Relaxed surfaces of CsNb6P3S6 (P-62m)

Miller indices refer to the conventional cell with roughly a = 5.8 Å, c = 12.3 Å. A slab's termination, or an adsorbate's site, needn't be the most stable one. Unless it was free, the lattice is the bulk crystal's, which may come from another functional.

A (0001) slab (2 Cs, 12 Nb, 6 P and 12 S atoms), relaxed in r2SCAN+rVV10:
32
Lattice="5.7655 0 0 0 9.9862 0 0 0 28.599" pbc="T T F"
Cs 5.751 0 8.466
S 1.947 0 11.067
S 4.796 1.685 11.075
S 1.92 3.329 11.061
S 4.807 4.993 11.067
S 1.92 6.657 11.061
S 4.796 8.301 11.075
Nb 0.006 0 12.633
Nb 2.88 1.674 12.641
Nb 0.005 3.339 12.638
Nb 2.88 4.993 12.628
Nb 0.005 6.647 12.638
Nb 2.88 8.312 12.641
P 1.92 0 14.293
P 4.808 1.661 14.294
P 1.925 3.333 14.305
P 4.803 4.993 14.306
P 1.925 6.654 14.305
P 4.808 8.326 14.294
Nb 5.763 0 15.971
Nb 2.888 1.654 15.961
Nb 5.763 3.319 15.958
Nb 2.888 4.993 15.966
Nb 5.763 6.667 15.958
Nb 2.888 8.332 15.961
S 1.924 0 17.532
S 4.803 1.664 17.538
S 1.913 3.308 17.524
S 4.83 4.993 17.532
S 1.913 6.678 17.524
S 4.803 8.322 17.538
Cs 2.868 4.993 20.133

A (10-11) slab (6 Cs, 36 Nb, 18 P and 36 S atoms), relaxed in r2SCAN+rVV10 with the first 38 atoms held:
96
Lattice="5.7655 0 0 0 26.3996 0 0 0 30.2462" pbc="T T F"
Nb 2.883 12.218 12.67
Nb 0 25.418 12.67
Cs 2.883 3.767 12.812
Cs 0 16.967 12.812
Nb 0 8.516 12.955
Nb 2.883 21.715 12.955
S 1.915 0.468 13.275
S 4.798 13.668 13.275
P 1.924 10.05 13.586
P 4.807 23.25 13.586
S 4.818 6.431 13.901
S 1.936 19.631 13.901
Nb 0 11.588 14.21
Nb 2.883 24.788 14.21
Nb 2.883 7.876 14.491
Nb 0 21.076 14.491
S 1.915 13.048 14.794
S 4.798 26.247 14.794
P 4.8 9.422 15.123
P 1.917 22.622 15.123
S 1.915 5.797 15.452
S 4.798 18.997 15.452
Nb 2.883 10.968 15.755
Nb 0 24.168 15.755
Nb 0 7.256 16.036
Nb 2.883 20.456 16.036
S 4.818 12.413 16.345
S 1.936 25.613 16.345
P 1.924 8.794 16.66
P 4.807 21.994 16.66
S 4.798 5.177 16.971
S 1.915 18.376 16.971
Nb 0 10.329 17.292
Nb 2.883 23.529 17.292
Cs 0 1.878 17.434
Cs 2.883 15.078 17.434
Nb 2.883 6.627 17.577
Nb 0 19.827 17.577
S 1.744 13.018 7.721
S 4.59 26.205 7.751
Nb 2.461 10.887 8.457
Nb 5.367 24.058 8.47
P 4.673 11.588 8.947
S 1.9 8.547 8.959
S 4.781 21.75 9.017
P 1.801 24.802 8.957
Cs 1.055 5.323 9.495
Nb 0.163 0.226 9.702
Nb 3.054 13.448 9.707
S 1.956 1.743 9.906
S 4.882 14.868 9.905
Nb 5.758 9.757 10.015
Nb 2.872 22.942 10.023
P 1.801 11.298 10.688
P 4.679 24.504 10.688
S 4.751 7.662 10.766
S 1.886 20.879 10.792
Nb 5.635 12.837 11.123
Nb 2.757 26.054 11.117
Nb 2.843 9.147 11.381
Nb 5.726 22.347 11.388
S 4.758 1.128 11.612
S 1.876 14.31 11.619
P 4.756 10.644 12.104
P 1.878 23.858 12.107
S 1.916 7.059 12.332
S 4.798 20.271 12.333
S 1.916 11.786 17.914
S 4.798 24.974 17.913
P 4.756 8.201 18.143
P 1.878 21.386 18.139
S 1.876 4.534 18.628
S 4.758 17.717 18.634
Nb 2.843 9.698 18.865
Nb 5.726 22.897 18.858
Nb 5.635 6.008 19.123
Nb 2.757 19.19 19.129
S 4.751 11.183 19.48
S 1.886 24.365 19.454
P 1.801 7.547 19.559
P 4.679 20.741 19.558
Nb 5.758 9.087 20.231
Nb 2.872 22.302 20.224
S 4.882 3.976 20.341
S 1.956 17.102 20.34
Nb 3.054 5.396 20.539
Nb 0.163 18.618 20.544
Cs 1.055 13.522 20.751
S 4.781 23.494 21.229
P 4.673 7.257 21.299
S 1.9 10.298 21.287
P 1.801 20.442 21.289
Nb 2.461 7.957 21.79
Nb 5.367 21.187 21.776
S 1.744 5.827 22.525
S 4.59 19.04 22.495

A (21-33) slab (6 Cs, 36 Nb, 18 P and 36 S atoms), relaxed in r2SCAN+rVV10 with the first 36 atoms held:
96
Lattice="13.5109 0 0 -1.2302 15.2044 0 0 0 26.5229" pbc="T T F"
Nb 8.319 2.859 11.361
P 10.232 1.191 11.484
Nb 11.321 9.661 11.615
S -0.355 7.998 11.696
S 6.072 6.324 11.854
Nb 7.089 14.784 11.932
P 8.999 13.114 12.061
Nb 11.331 6.382 12.19
Cs 3.065 1.341 12.344
S -0.355 4.695 12.271
S 6.081 3.053 12.404
Nb 7.08 11.504 12.498
P 8.999 9.842 12.631
Nb 11.321 3.102 12.756
S 13.147 1.431 12.858
S 4.851 14.955 12.979
Nb 7.089 8.226 13.073
P 9.002 6.558 13.196
Nb 10.091 15.027 13.327
S 11.925 13.364 13.409
Nb 7.089 4.946 13.644
S 4.842 11.69 13.566
P 8.999 3.275 13.774
Nb 10.101 11.749 13.902
S 11.925 10.061 13.984
Cs 1.835 6.707 14.056
S 4.851 8.419 14.117
Nb 7.08 1.666 14.21
P 8.999 0.004 14.343
Nb 10.091 8.468 14.469
S 11.917 6.797 14.571
S 4.851 5.116 14.691
Nb 5.859 13.592 14.785
P 7.772 11.924 14.908
Nb 10.091 5.189 15.039
S 11.925 3.526 15.121
S -0.85 12.125 6.891
S 11.609 5.716 8.207
S 0.376 9.01 8.23
S 7.413 10.892 8.331
Nb 12.243 13.744 8.517
P 11.262 2.421 8.675
Nb 9.688 4.212 8.692
Cs 4.444 6.023 8.923
S 7.507 7.479 8.853
Nb 12.426 10.807 8.886
Nb 9.545 0.869 9.216
P 10.022 14.297 9.167
S 7.395 4.221 9.41
Nb 12.374 7.684 9.471
Nb 8.245 12.579 9.721
S 0.784 2.724 9.776
P 10.214 10.973 9.796
Nb 12.474 4.246 9.991
S 7.311 0.945 10.079
Nb 8.254 9.401 10.179
P 10.184 7.806 10.399
S -0.274 14.589 10.445
Nb 12.538 1.077 10.466
Cs 3.103 11.206 10.494
S 6.072 12.892 10.701
Nb 8.283 6.177 10.789
P 10.179 4.507 11.002
Nb 11.274 12.935 11.049
S -0.317 11.294 11.102
S 6.076 9.587 11.255
S 4.813 1.843 15.237
P 7.782 8.687 15.363
Nb 5.83 10.338 15.363
Nb 10.088 1.923 15.633
S 3.585 13.921 15.741
S 11.899 0.22 15.75
Nb 5.903 7.149 15.938
Cs 0.472 12.15 15.868
P 7.738 5.378 16.089
Nb 8.81 13.826 16.084
S 10.557 12.15 16.417
Nb 5.872 3.629 16.477
P 7.71 2.01 16.571
S 3.526 10.673 16.593
Nb 8.758 10.475 16.724
S 10.69 8.925 16.881
Nb 5.799 0.579 17.12
Nb 8.902 7.317 17.154
P 6.56 14.175 17.171
Cs 0.617 2.368 17.49
S 10.651 5.625 17.544
Nb 4.659 12.719 17.515
Nb 9.095 3.797 17.634
S 4.157 6.882 17.627
P 6.545 10.964 17.772
Nb 4.83 9.119 17.869
S 10.593 2.15 18.2
P 7.147 8.527 18.24
S 4.968 2.612 18.409
S 3.767 14.272 19.012

A (11-23) slab (5 Cs, 30 Nb, 15 P and 30 S atoms), relaxed in r2SCAN+rVV10 with the first 32 atoms held:
80
Lattice="9.9862 0 0 4.9931 14.9698 0 0 0 27.6663" pbc="T T F"
Nb 4.993 9.671 11.811
Nb 8.322 9.663 11.805
Nb 11.651 9.663 11.805
S 6.669 11.505 11.923
S 9.986 11.493 11.94
S 13.303 11.505 11.923
Cs 9.986 14.96 12.023
Nb 3.329 5.288 12.241
Nb 6.657 5.288 12.241
Nb 9.986 5.28 12.235
P 4.993 7.201 12.412
P 8.326 7.197 12.417
P 11.647 7.197 12.417
S 3.317 2.899 12.896
S 6.669 2.899 12.896
S 9.986 2.887 12.913
Nb 3.329 7.997 14.158
Nb 6.657 7.997 14.158
Nb 9.986 8.006 14.164
S 4.993 9.827 14.293
S 8.31 9.839 14.276
S 11.662 9.839 14.276
Cs 4.993 13.295 14.376
Nb 1.664 3.623 14.594
Nb 4.993 3.614 14.588
Nb 8.322 3.623 14.594
P 3.333 5.531 14.77
P 6.653 5.531 14.77
P 9.986 5.535 14.765
S 1.676 1.234 15.249
S 8.31 1.234 15.249
S 4.993 1.222 15.266
S 4.993 11.528 7.905
Cs 9.986 3.143 7.956
S 9.986 6.421 8.116
S 3.313 6.277 8.191
S 6.673 6.277 8.191
S 8.263 12.618 8.759
S 11.709 12.618 8.759
Nb 6.596 11.147 9.578
Nb 13.376 11.147 9.578
Nb 9.986 11.284 9.602
Nb 4.993 6.868 9.809
Nb 8.339 6.917 9.837
Nb 11.634 6.917 9.837
P 9.986 8.897 10.034
P 3.314 8.825 10.057
P 6.672 8.825 10.057
S 1.675 4.568 10.546
S 8.312 4.568 10.546
S 4.993 4.549 10.554
Nb 4.993 6.326 16.52
Nb 8.324 6.327 16.522
Nb 11.648 6.327 16.522
S 3.315 8.16 16.63
S 6.671 8.16 16.63
S 9.986 8.158 16.647
Cs 9.986 11.631 16.55
Nb 3.313 1.946 16.972
Nb 6.673 1.946 16.972
Nb 9.986 1.939 16.976
P 1.662 3.9 17.09
P 4.993 3.895 17.089
P 8.324 3.9 17.09
S 4.993 14.363 17.67
S 8.281 14.416 17.745
S 11.692 14.416 17.745
Nb 3.323 4.685 18.74
Nb 6.663 4.685 18.74
Nb 9.986 4.727 18.731
Cs 4.993 9.984 18.819
Nb 1.556 0.559 19.105
Nb 4.993 0.577 19.051
Nb 8.43 0.559 19.105
S 4.993 6.448 19.108
S 8.31 6.465 19.09
S 11.662 6.465 19.09
P 3.297 2.305 19.532
P 6.689 2.305 19.532
P 9.986 2.363 19.565

A (11-23) slab (5 Cs, 30 Nb, 15 P and 30 S atoms), relaxed in r2SCAN+rVV10 with the first 35 atoms held:
80
Lattice="9.9862 0 0 4.9931 14.9698 0 0 0 29.5423" pbc="T T F"
P 4.993 7.201 12.412
P 8.326 7.197 12.417
P 11.647 7.197 12.417
S 3.317 2.899 12.896
S 6.669 2.899 12.896
S 9.986 2.887 12.913
Nb 3.329 7.997 14.158
Nb 6.657 7.997 14.158
Nb 9.986 8.006 14.164
S 4.993 9.827 14.293
S 8.31 9.839 14.276
S 11.662 9.839 14.276
Cs 4.993 13.295 14.376
Nb 1.664 3.623 14.594
Nb 4.993 3.614 14.588
Nb 8.322 3.623 14.594
P 3.333 5.531 14.77
P 6.653 5.531 14.77
P 9.986 5.535 14.765
S 1.676 1.234 15.249
S 8.31 1.234 15.249
S 4.993 1.222 15.266
Nb 4.993 6.341 16.517
Nb 8.322 6.332 16.511
Nb 11.651 6.332 16.511
S 3.317 8.174 16.629
S 6.669 8.174 16.629
S 9.986 8.162 16.646
Cs 9.986 11.63 16.729
Nb 9.986 1.949 16.941
Nb 3.329 1.957 16.947
Nb 6.657 1.957 16.947
P 1.66 3.866 17.123
P 4.993 3.87 17.118
P 8.326 3.866 17.123
Cs 9.986 4.15 7.449
S 3.334 6.266 8.119
S 6.652 6.266 8.119
S 9.986 7.41 8.256
Nb 8.117 7.006 9.827
Nb 11.856 7.006 9.827
Nb 4.993 6.919 9.864
P 3.371 8.938 10.069
P 6.615 8.938 10.069
S 1.648 4.636 10.488
S 4.993 4.588 10.544
S 8.339 4.636 10.488
P 9.986 8.23 10.877
S 9.986 11.322 11.272
Nb 8.214 9.726 11.821
Nb 11.758 9.726 11.821
Nb 4.993 9.714 11.852
S 6.661 11.563 11.872
S 13.311 11.563 11.872
Cs 9.986 14.818 12.032
Nb 3.334 5.293 12.248
Nb 6.652 5.293 12.248
Nb 9.986 5.283 12.247
S 4.993 14.445 17.737
S 8.297 14.456 17.798
S 11.676 14.456 17.798
Nb 3.327 4.677 18.911
Nb 6.66 4.677 18.911
Nb 9.986 4.712 18.888
S 4.993 6.486 19.012
S 8.31 6.514 18.995
S 11.662 6.514 18.995
Cs 4.993 9.842 18.994
Nb 4.993 0.552 19.23
Nb 1.609 0.473 19.261
Nb 8.377 0.473 19.261
P 3.264 2.254 19.423
P 6.722 2.254 19.423
P 9.986 2.267 19.368
Nb 4.993 3.199 20.951
Nb 1.532 3.046 21.058
Nb 8.454 3.046 21.058
S 9.986 4.863 21.406
S 3.251 4.73 21.552
S 6.735 4.73 21.552

A (11-22) slab (4 Cs, 24 Nb, 12 P and 24 S atoms), relaxed in r2SCAN+rVV10 with the first 28 atoms held:
64
Lattice="9.9862 0 0 0 13.5109 0 0 0 26.1002" pbc="T T F"
S 0 7.302 11.169
S 3.317 7.311 11.15
S 6.669 7.311 11.15
S 1.676 0.875 11.301
S 4.993 0.866 11.319
S 8.31 0.875 11.301
Nb 0 12.561 11.51
Nb 3.329 12.552 11.505
Nb 6.657 12.552 11.505
P 0 10.232 12.531
P 3.333 10.229 12.537
P 6.653 10.229 12.537
Nb 1.664 8.319 12.696
Nb 4.993 8.31 12.692
Nb 8.322 8.319 12.696
Cs 0 3.065 13.404
S 1.676 6.081 13.757
S 4.993 6.072 13.776
S 8.31 6.081 13.757
S 0 13.147 13.926
S 3.317 13.156 13.908
S 6.669 13.156 13.908
Nb 1.664 11.321 14.112
Nb 4.993 11.331 14.117
Nb 8.322 11.321 14.112
P 1.66 8.999 15.144
P 4.993 9.002 15.138
P 8.326 8.999 15.144
S 0 0.231 7.333
Cs 0 5.756 8.048
S 3.273 1.524 8.073
S 6.713 1.524 8.073
S 1.673 8.612 8.508
S 4.993 8.574 8.532
S 8.313 8.612 8.508
Nb 1.607 0.127 9.052
Nb 8.379 0.127 9.052
Nb 4.993 0.252 9.064
P 1.681 11.426 9.921
P 8.305 11.426 9.921
P 4.993 11.478 9.883
Nb 0 9.492 10.053
Nb 3.348 9.498 10.053
Nb 6.638 9.498 10.053
Cs 4.993 4.35 10.46
Nb 0 7.066 15.339
Nb 3.314 7.069 15.34
Nb 6.672 7.069 15.34
Cs 4.993 1.758 15.972
S 0 4.724 16.425
S 3.289 4.75 16.514
S 6.697 4.75 16.514
Nb 0 10.121 16.595
Nb 3.321 10.073 16.615
Nb 6.665 10.073 16.615
S 1.678 11.89 16.624
S 8.308 11.89 16.624
S 4.993 11.863 16.654
Nb 4.993 6.082 17.615
Nb 1.561 6.069 17.677
Nb 8.425 6.069 17.677
P 0 7.924 17.814
P 3.296 7.866 17.805
P 6.69 7.866 17.805

A (11-21) slab (4 Cs, 24 Nb, 12 P and 24 S atoms), relaxed in r2SCAN+rVV10 with the first 20 atoms held:
64
Lattice="9.9862 0 0 4.9931 12.5544 0 0 0 27.4218" pbc="T T F"
S 3.317 8.308 12.318
S 6.669 8.308 12.318
S 9.986 8.303 12.338
Cs 4.993 5.284 12.599
P 6.653 11.451 13.068
P 9.986 11.452 13.062
P 13.319 11.451 13.068
Nb 4.993 9.605 13.618
Nb 8.322 9.615 13.62
Nb 11.651 9.615 13.62
S 1.676 2.043 13.801
S 4.993 2.039 13.821
S 8.31 2.043 13.801
Nb 3.329 0.291 14.382
Nb 6.657 0.291 14.382
Nb 9.986 0.302 14.385
S 4.993 7.641 15.143
S 8.31 7.646 15.123
S 11.662 7.646 15.123
Cs 9.986 4.622 15.404
S 4.993 1.322 7.29
S 1.698 2.418 7.567
S 8.288 2.418 7.567
Nb 3.355 1.489 8.949
Nb 6.631 1.489 8.949
Nb 9.986 1.613 8.952
Cs 9.986 6.062 9.409
S 4.993 9.017 9.483
S 8.314 9.039 9.466
S 11.658 9.039 9.466
P 4.993 12.127 10.238
P 8.302 12.081 10.286
P 11.67 12.081 10.286
Nb 6.636 10.218 10.795
Nb 9.986 10.207 10.795
Nb 13.336 10.218 10.795
S 3.339 2.755 10.942
S 6.647 2.755 10.942
S 9.986 2.791 10.978
Nb 1.658 0.954 11.591
Nb 4.993 0.956 11.588
Nb 8.328 0.954 11.591
P 4.993 10.801 15.821
P 8.32 10.811 15.825
P 11.652 10.811 15.825
Nb 6.672 8.949 16.463
Nb 13.3 8.949 16.463
Nb 9.986 8.953 16.455
Cs 4.993 4.346 16.553
S 3.3 1.364 16.748
S 6.686 1.364 16.748
S 9.986 1.35 16.75
Nb 9.986 12.176 17.045
Nb 6.649 12.132 17.075
Nb 13.323 12.132 17.075
S 9.986 6.892 18.01
S 3.279 6.914 18.086
S 6.707 6.914 18.086
P 6.665 10.233 18.705
P 13.308 10.233 18.705
P 9.986 10.297 18.693
Nb 4.993 8.427 18.896
Nb 8.411 8.462 18.947
Nb 11.561 8.462 18.947

A (30-32) slab (7 Cs, 42 Nb, 21 P and 42 S atoms), relaxed in r2SCAN+rVV10 with the first 42 atoms held:
112
Lattice="5.7655 0 0 0 37.9928 0 0 0 27.7365" pbc="T T F"
Nb 0 8.438 11.826
Nb 0 21.102 11.826
Nb 0 33.757 11.823
P 1.924 10.041 12.259
Cs 2.883 16.372 12.262
P 1.924 22.703 12.266
P 1.917 35.368 12.262
Nb 0 11.641 12.699
Nb 0 24.305 12.699
Nb 0 36.979 12.701
S 4.798 6.488 13.008
S 4.818 19.149 13.019
S 4.798 31.81 13.03
S 1.936 0.493 13.112
S 1.915 13.154 13.123
S 1.915 25.824 13.1
Nb 2.883 8.001 13.432
Nb 2.883 20.655 13.429
Nb 2.883 33.329 13.432
Cs 0 3.27 13.868
P 4.807 9.601 13.872
P 4.8 22.266 13.868
P 4.807 34.932 13.864
Nb 2.883 11.203 14.304
Nb 2.883 23.878 14.307
Nb 2.883 36.532 14.304
S 1.936 6.047 14.625
S 1.915 18.708 14.636
S 1.915 31.379 14.613
S 4.798 0.052 14.729
S 4.798 12.723 14.706
S 4.818 25.384 14.718
Nb 0 7.553 15.035
Nb 0 20.228 15.038
Nb 0 32.892 15.038
P 1.917 9.165 15.474
P 1.924 21.83 15.47
Cs 2.883 28.161 15.474
P 1.924 34.492 15.478
Nb 0 10.776 15.913
Nb 0 23.43 15.91
Nb 0 36.094 15.91
S 4.587 24.422 7.718
S 1.885 7.742 8.051
S 1.846 33.067 8.098
Nb 5.385 22.394 8.696
Nb 0.222 9.112 8.902
Nb 0.181 34.432 8.885
P 1.904 10.924 8.957
P 1.864 36.255 8.958
Cs 2.849 4.598 9.131
P 1.81 23.218 9.069
S 4.822 20.181 9.56
Nb 0.163 25.119 9.582
S 1.971 26.602 9.586
S 1.824 1.446 9.753
S 4.726 7.302 9.841
Nb 0.212 12.526 9.823
S 1.897 14.105 9.762
S 4.682 32.637 9.838
Nb 0.15 37.826 9.828
Nb 2.806 8.848 10.199
Nb 2.781 34.188 10.199
Nb 2.908 21.524 10.345
P 4.719 10.473 10.643
Cs 0.103 29.476 10.593
P 4.695 35.787 10.661
P 4.705 23.14 10.836
Nb 2.807 12.099 11.073
Nb 2.774 24.743 11.059
Nb 2.792 37.415 11.058
S 1.897 6.908 11.447
S 1.906 19.57 11.378
S 4.76 26.25 11.385
S 1.915 32.241 11.439
S 4.681 0.961 11.539
S 4.727 13.612 11.546
S 4.697 18.245 16.172
S 4.726 30.926 16.191
S 1.896 24.951 16.31
S 1.896 37.624 16.288
S 4.754 5.601 16.361
S 1.917 12.315 16.36
Nb 2.775 7.128 16.677
Nb 2.801 19.773 16.666
Nb 2.8 32.44 16.667
P 4.703 8.729 16.893
Cs 5.47 14.997 17.141
P 4.713 21.397 17.08
P 4.705 34.061 17.087
Nb 2.903 10.337 17.394
Nb 2.794 23.012 17.525
Nb 2.801 35.682 17.54
Nb 0.189 19.338 17.9
S 4.701 24.567 17.9
Nb 0.195 32.009 17.926
S 4.718 37.241 17.886
S 1.862 17.726 17.98
S 1.884 30.438 17.977
S 1.956 5.266 18.135
Nb 0.149 6.756 18.148
S 4.821 11.693 18.19
Cs 2.786 1.965 18.588
P 1.807 8.651 18.683
P 1.865 20.942 18.752
P 1.884 33.617 18.775
Nb 0.187 35.419 18.834
Nb 0.187 22.781 18.853
Nb 5.367 9.459 19.04
S 1.888 24.074 19.659
S 1.868 36.781 19.675
S 4.574 7.43 20.021

A (10-10) slab (3 Cs, 18 Nb, 9 P and 18 S atoms), relaxed in r2SCAN+rVV10:
48
Lattice="5.7655 0 0 0 12.219 0 0 0 29.7186" pbc="T T F"
S 1.922 3.194 7.997
S 1.922 9.025 7.997
P 1.871 0 8.169
Nb 0.175 1.766 8.52
Nb 0.175 10.453 8.52
Cs 2.4 6.109 9.751
P 4.721 0 9.875
Nb 2.819 1.676 9.854
S 4.739 3.305 9.894
S 4.739 8.914 9.894
Nb 2.819 10.543 9.854
Nb 0.034 1.671 11.505
Nb 0.034 10.548 11.505
P 1.953 0 11.566
S 1.942 3.23 11.559
S 1.942 8.989 11.559
P 4.862 0 13.193
Nb 2.935 1.653 13.186
S 4.851 3.225 13.19
S 4.851 8.994 13.19
Nb 2.935 10.566 13.186
P 1.979 0 14.859
Nb 0.052 1.666 14.859
S 1.989 3.224 14.859
Cs 0.032 6.109 14.859
S 1.989 8.995 14.859
Nb 0.052 10.553 14.859
P 4.862 0 16.526
Nb 2.935 1.653 16.533
S 4.851 3.225 16.529
S 4.851 8.994 16.529
Nb 2.935 10.566 16.533
P 1.953 0 18.153
Nb 0.034 1.671 18.213
S 1.942 3.23 18.16
S 1.942 8.989 18.16
Nb 0.034 10.548 18.213
P 4.721 0 19.844
S 4.739 3.305 19.825
S 4.739 8.914 19.825
Nb 2.819 1.676 19.864
Nb 2.819 10.543 19.864
Cs 2.4 6.109 19.968
Nb 0.175 1.766 21.198
Nb 0.175 10.453 21.198
P 1.871 0 21.55
S 1.922 3.194 21.721
S 1.922 9.025 21.721
